Relaxed crystal structures

ZrGa2Al (I4/mmm), relaxed in r2SCAN:
{"group": "I4/mmm", "cell": {"a": 3.918, "c": 8.915}, "sites": [["Zr", "2a", 0, 0, 0], ["Al", "2b", 0, 0, 0.5], ["Ga", "4d", 0, 0.5, 0.25]]}

ZrGaAl2 (P4/mmm), relaxed in r2SCAN:
{"group": "P4/mmm", "cell": {"a": 4.075, "c": 4.084}, "sites": [["Zr", "1a", 0, 0, 0], ["Ga", "1c", 0.5, 0.5, 0], ["Al", "2e", 0, 0.5, 0.5]]}

ZrAl2Sn (I4/mmm), relaxed in r2SCAN:
{"group": "I4/mmm", "cell": {"a": 4.084, "c": 9.187}, "sites": [["Zr", "2a", 0, 0, 0], ["Sn", "2b", 0, 0, 0.5], ["Al", "4d", 0, 0.5, 0.25]]}

ZrAl2Ge (I4/mmm), relaxed in r2SCAN:
{"group": "I4/mmm", "cell": {"a": 3.951, "c": 17.707}, "sites": [["Zr", "4e", 0, 0, 0.123], ["Ge", "4e", 0, 0, 0.3859], ["Al", "4c", 0, 0.5, 0], ["Al", "4d", 0, 0.5, 0.25]]}

ZrAl2Ge (Pmma), relaxed in r2SCAN:
{"group": "Pmma", "cell": {"a": 3.892, "b": 3.906, "c": 9.306}, "sites": [["Zr", "2e", 0.25, 0, 0.1532], ["Al", "2e", 0.25, 0, 0.6152], ["Al", "2f", 0.25, 0.5, 0.3934], ["Ge", "2f", 0.25, 0.5, 0.894]]}
